Relaxed structures: Ni3Sn2Sb

Films of Ni3Sn2Sb with (110) faces were cut to different thicknesses. Each has the bulk's composition, and bare surfaces. Indices refer to the conventional cell of the ordered crystal (Cmcm). The in-plane lattice was held at the bulk's, and all atoms relaxed.

Ni3Sn2Sb (Cmcm), relaxed in r2SCAN+rVV10:
{"group": "Cmcm", "cell": {"a": 11.774, "b": 6.802, "c": 5.03}, "sites": [["Ni", "4a", 0, 0, 0], ["Ni", "8e", 0.162, 0.5, 0], ["Sb", "4c", 0, 0.3267, 0.75], ["Sn", "8g", 0.1697, 0.1641, 0.25]]}

The (110) surface of Ni3Sn2Sb (Cmcm), 5.9 Å film, relaxed in r2SCAN:
12
Lattice="5.0498 0 0 0 6.8261 0 0 0 16.9794" pbc="T T F"
Ni 0 0.083 6.633
Ni 2.525 0.083 6.633
Sb 3.787 2.245 6.581
Sn 1.262 4.703 6.61
Sn 3.787 5.669 8.449
Sn 1.262 1.162 8.53
Ni 0 3.416 8.49
Ni 2.525 3.416 8.49
Ni 0 6.748 10.347
Ni 2.525 6.748 10.347
Sn 3.787 2.129 10.369
Sb 1.262 4.586 10.398

The (110) surface of Ni3Sn2Sb (Cmcm), 5.9 Å film, relaxed in PBEsol:
12
Lattice="5.0183 0 0 0 6.7949 0 0 0 16.9794" pbc="T T F"
Ni 0 0.074 6.626
Ni 2.509 0.074 6.626
Sb 3.764 2.233 6.594
Sn 1.255 4.668 6.607
Sn 1.255 1.153 8.524
Ni 0 3.4 8.49
Ni 2.509 3.4 8.49
Sn 3.764 5.647 8.455
Sn 3.764 2.132 10.372
Sb 1.255 4.567 10.385
Ni 0 6.726 10.353
Ni 2.51 6.726 10.353

The (110) surface of Ni3Sn2Sb (Cmcm), 5.9 Å film, relaxed in r2SCAN+rVV10:
12
Lattice="5.0301 0 0 0 6.799 0 0 0 16.9794" pbc="T T F"
Ni 0 0.081 6.63
Ni 2.515 0.081 6.63
Sb 3.773 2.243 6.579
Sn 1.258 4.676 6.608
Sn 1.258 1.154 8.529
Ni 0 3.402 8.49
Ni 2.515 3.402 8.49
Sn 3.773 5.651 8.45
Ni 0 6.723 10.349
Ni 2.515 6.723 10.349
Sn 3.773 2.128 10.371
Sb 1.258 4.561 10.4

The (110) surface of Ni3Sn2Sb (Cmcm), 11.8 Å film, relaxed in r2SCAN:
24
Lattice="5.0498 0 0 0 6.8261 0 0 0 22.8654" pbc="T T F"
Sb 3.787 2.326 6.47
Ni 0.003 0.153 6.647
Ni 2.522 0.153 6.647
Sn 1.262 4.76 6.581
Ni 2.534 3.443 8.433
Ni 5.041 3.443 8.433
Sn 3.787 5.739 8.453
Sn 1.262 1.187 8.56
Sn 3.787 2.253 10.413
Sb 1.262 4.539 10.385
Ni 2.527 6.794 10.492
Ni 5.048 6.794 10.492
Ni 0.002 3.453 12.373
Ni 2.523 3.453 12.373
Sn 1.262 1.167 12.453
Sb 3.787 5.708 12.48
Sn 3.787 2.234 14.305
Sn 1.262 4.508 14.412
Ni 0.009 6.804 14.433
Ni 2.516 6.804 14.433
Ni 2.528 3.268 16.218
Ni 5.046 3.268 16.218
Sn 3.787 5.487 16.284
Sb 1.262 1.095 16.396

The (110) surface of Ni3Sn2Sb (Cmcm), 11.8 Å film, relaxed in PBEsol:
24
Lattice="5.0183 0 0 0 6.7949 0 0 0 22.8654" pbc="T T F"
Sb 3.764 2.312 6.501
Ni 0.003 0.141 6.648
Ni 2.506 0.141 6.648
Sn 1.255 4.722 6.596
Ni 2.517 3.423 8.452
Ni 5.011 3.423 8.452
Sn 3.764 5.71 8.467
Sn 1.255 1.174 8.564
Sn 3.764 2.245 10.422
Sb 1.255 4.518 10.396
Ni 2.511 6.762 10.494
Ni 5.016 6.762 10.494
Sn 1.255 1.16 12.443
Ni 0.002 3.438 12.371
Ni 2.507 3.438 12.371
Sb 3.764 5.682 12.469
Sn 3.764 2.231 14.302
Sn 1.255 4.49 14.399
Ni 0.008 6.777 14.414
Ni 2.501 6.777 14.414
Ni 2.512 3.264 16.217
Ni 5.015 3.264 16.217
Sn 3.764 5.478 16.269
Sb 1.255 1.093 16.364

The (110) surface of Ni3Sn2Sb (Cmcm), 11.8 Å film, relaxed in r2SCAN+rVV10:
24
Lattice="5.0301 0 0 0 6.799 0 0 0 22.8654" pbc="T T F"
Sb 3.773 2.324 6.48
Sn 1.258 4.732 6.588
Ni 0.004 0.151 6.653
Ni 2.511 0.151 6.653
Ni 2.524 3.429 8.445
Ni 5.021 3.429 8.445
Sn 3.773 5.718 8.462
Sn 1.258 1.179 8.569
Sn 3.773 2.245 10.418
Sb 1.258 4.52 10.39
Ni 2.517 6.766 10.495
Ni 5.028 6.766 10.495
Sn 1.258 1.162 12.448
Ni 0.002 3.44 12.371
Ni 2.513 3.44 12.371
Sb 3.773 5.686 12.475
Sn 3.773 2.228 14.297
Sn 1.258 4.488 14.403
Ni 0.009 6.777 14.42
Ni 2.506 6.777 14.42
Ni 2.519 3.256 16.212
Ni 5.026 3.256 16.212
Sn 3.773 5.474 16.278
Sb 1.258 1.083 16.385

The (110) surface of Ni3Sn2Sb (Cmcm), 17.7 Å film, relaxed in r2SCAN:
36
Lattice="5.0498 0 0 0 6.8261 0 0 0 28.7515" pbc="T T F"
Sb 3.787 2.316 6.472
Ni 0.004 0.143 6.618
Ni 2.521 0.143 6.618
Sn 1.262 4.749 6.559
Ni 2.533 3.445 8.428
Ni 5.042 3.445 8.428
Sn 3.787 5.744 8.437
Sn 1.262 1.184 8.534
Sn 3.787 2.267 10.418
Sb 1.262 4.544 10.38
Ni 0 6.804 10.473
Ni 2.525 6.804 10.473
Sn 1.262 1.197 12.414
Ni 0.001 3.478 12.379
Ni 2.523 3.478 12.379
Sb 3.787 5.725 12.445
Sn 3.787 2.303 14.333
Ni 0 0.005 14.376
Ni 2.525 0.005 14.376
Sn 1.262 4.534 14.418
Sb 1.262 1.111 16.307
Sn 3.787 5.639 16.338
Ni 2.526 3.358 16.372
Ni 5.048 3.358 16.372
Ni 0 0.032 18.278
Ni 2.525 0.032 18.278
Sn 1.262 4.57 18.334
Sb 3.787 2.292 18.372
Sn 3.787 5.652 20.218
Sn 1.262 1.092 20.315
Ni 0.008 3.391 20.323
Ni 2.517 3.391 20.323
Ni 2.529 6.694 22.134
Ni 5.046 6.694 22.134
Sn 3.787 2.088 22.193
Sb 1.262 4.52 22.279

The (110) surface of Ni3Sn2Sb (Cmcm), 17.7 Å film, relaxed in PBEsol:
36
Lattice="5.0183 0 0 0 6.7949 0 0 0 28.7515" pbc="T T F"
Sb 3.764 2.298 6.518
Ni 0.004 0.127 6.636
Ni 2.505 0.127 6.636
Sn 1.255 4.707 6.588
Ni 2.516 3.423 8.461
Ni 5.012 3.423 8.461
Sn 3.764 5.712 8.467
Sn 1.255 1.169 8.553
Sn 3.764 2.255 10.439
Sb 1.255 4.522 10.403
Ni 0 6.769 10.491
Ni 2.509 6.769 10.491
Sn 1.255 1.186 12.421
Ni 0.002 3.46 12.39
Ni 2.507 3.46 12.39
Sb 3.764 5.694 12.451
Sn 3.764 2.289 14.337
Ni 0 0.005 14.376
Ni 2.509 0.005 14.376
Sn 1.255 4.516 14.414
Sb 1.255 1.111 16.301
Sn 3.764 5.619 16.33
Ni 2.511 3.345 16.362
Ni 5.017 3.345 16.362
Ni 0 0.036 18.26
Ni 2.509 0.036 18.26
Sb 3.764 2.283 18.348
Sn 1.255 4.55 18.312
Sn 3.764 5.636 20.199
Sn 1.255 1.093 20.285
Ni 0.007 3.382 20.291
Ni 2.502 3.382 20.291
Ni 2.513 6.678 22.115
Ni 5.014 6.678 22.115
Sn 3.764 2.098 22.164
Sb 1.255 4.507 22.234

The (110) surface of Ni3Sn2Sb (Cmcm), 17.7 Å film, relaxed in r2SCAN+rVV10:
36
Lattice="5.0301 0 0 0 6.799 0 0 0 28.7515" pbc="T T F"
Sb 3.773 2.323 6.491
Ni 0.004 0.148 6.636
Ni 2.511 0.148 6.636
Sn 1.258 4.727 6.574
Ni 2.523 3.438 8.45
Ni 5.022 3.438 8.45
Sn 3.773 5.73 8.457
Sn 1.258 1.183 8.554
Sn 3.773 2.263 10.432
Sb 1.258 4.531 10.396
Ni 0 6.783 10.487
Ni 2.515 6.783 10.487
Sn 1.258 1.194 12.422
Ni 0.002 3.467 12.387
Ni 2.514 3.467 12.387
Sb 3.773 5.705 12.45
Sn 3.773 2.294 14.333
Ni 0 0.005 14.376
Ni 2.515 0.005 14.376
Sn 1.258 4.516 14.419
Sb 1.258 1.104 16.301
Sn 3.773 5.615 16.33
Ni 2.517 3.342 16.365
Ni 5.029 3.342 16.365
Ni 0 0.027 18.265
Ni 2.515 0.027 18.265
Sn 1.258 4.546 18.32
Sb 3.773 2.278 18.356
Sn 3.773 5.626 20.198
Sn 1.258 1.079 20.294
Ni 0.008 3.371 20.301
Ni 2.507 3.371 20.301
Ni 2.519 6.661 22.115
Ni 5.026 6.661 22.115
Sn 3.773 2.082 22.177
Sb 1.258 4.487 22.26
